Relaxed crystal structures

CeZr11O24 (P1), relaxed in r2SCAN:
{"group": "P1", "cell": {"a": 6.845, "b": 7.393, "c": 9.6, "alpha": 93.24, "beta": 91.63, "gamma": 116.45}, "sites": [["Ce", "1a", -0.0003, -0.0004, 0], ["Zr", "1a", 0.1538, 0.3445, 0.7329], ["Zr", "1a", 0.1907, 0.8848, 0.6888], ["Zr", "1a", 0.2962, 0.1205, 0.3799], ["Zr", "1a", 0.3274, 0.6615, 0.3311], ["Zr", "1a", 0.4897, 0.0061, 0.0723], ["Zr", "1a", 0.5191, 0.5498, 0.0255], ["Zr", "1a", 0.6239, 0.7847, 0.7052], ["Zr", "1a", 0.6625, 0.3303, 0.665], ["Zr", "1a", 0.8203, 0.6757, 0.4024], ["Zr", "1a", 0.8565, 0.2188, 0.3608], ["Zr", "1a", 0.9536, 0.452, 0.0419], ["O", "1a", 0.1874, 0.8231, 0.4568], ["O", "1a", 0.1922, 0.3426, 0.9577], ["O", "1a", 0.2101, 0.3543, 0.3499], ["O", "1a", 0.2326, 0.0407, 0.1701], ["O", "1a", 0.2678, 0.9512, 0.9005], ["O", "1a", 0.271, 0.6474, 0.7095], ["O", "1a", 0.2866, 0.6717, 0.1093], ["O", "1a", 0.2973, 0.1833, 0.6102], ["O", "1a", 0.5198, 0.4896, 0.7874], ["O", "1a", 0.5293, 0.995, 0.2991], ["O", "1a", 0.5438, 0.0221, 0.6808], ["O", "1a", 0.5535, 0.7081, 0.4955], ["O", "1a", 0.595, 0.3092, 0.0443], ["O", "1a", 0.5955, 0.6274, 0.236], ["O", "1a", 0.6156, 0.8415, 0.9419], ["O", "1a", 0.6239, 0.3397, 0.4397], ["O", "1a", 0.8438, 0.1637, 0.1278], ["O", "1a", 0.8583, 0.6624, 0.6265], ["O", "1a", 0.8658, 0.6753, 0.0173], ["O", "1a", 0.8846, 0.3741, 0.8295], ["O", "1a", 0.9299, 0.2965, 0.57], ["O", "1a", 0.94, 0.9818, 0.3809], ["O", "1a", 0.9575, 0.0063, 0.7616], ["O", "1a", 0.9608, 0.5159, 0.2794]]}

CeZr11O24 (Cm), relaxed in r2SCAN:
{"group": "Cm", "cell": {"a": 12.747, "b": 7.244, "c": 8.951, "beta": 91.22}, "sites": [["Ce", "2a", -0.0004, 0, -0.001], ["Zr", "2a", 0.167, 0, 0.3376], ["Zr", "2a", 0.3333, 0, 0.6667], ["Zr", "2a", 0.5029, 0, -0.0036], ["Zr", "2a", 0.6667, 0, 0.3334], ["Zr", "2a", 0.831, 0, 0.664], ["Zr", "4b", 0.2508, 0.2472, 0.0021], ["Zr", "4b", 0.4156, 0.2473, 0.3348], ["Zr", "4b", 0.5836, 0.2502, 0.6625], ["O", "4b", 0.1013, 0.2511, 0.898], ["O", "4b", 0.267, 0.2632, 0.2341], ["O", "4b", 0.4343, 0.2384, 0.5641], ["O", "4b", 0.2667, 0.2539, 0.7277], ["O", "4b", 0.4272, 0.2323, 0.0697], ["O", "4b", 0.6023, 0.2542, 0.4021], ["O", "2a", 0.1605, 0, 0.106], ["O", "2a", 0.315, 0, 0.4287], ["O", "2a", 0.4828, 0, 0.769], ["O", "2a", 0.6472, 0, 0.0999], ["O", "2a", 0.8173, 0, 0.4373], ["O", "2a", 0.9828, 0, 0.7513], ["O", "2a", 0.3084, 0, 0.9187], ["O", "2a", 0.4878, 0, 0.2797], ["O", "2a", 0.6466, 0, 0.5962], ["O", "2a", 0.8147, 0, 0.9342], ["O", "2a", 0.9821, 0, 0.2682], ["O", "2a", 0.1526, 0, 0.603]]}
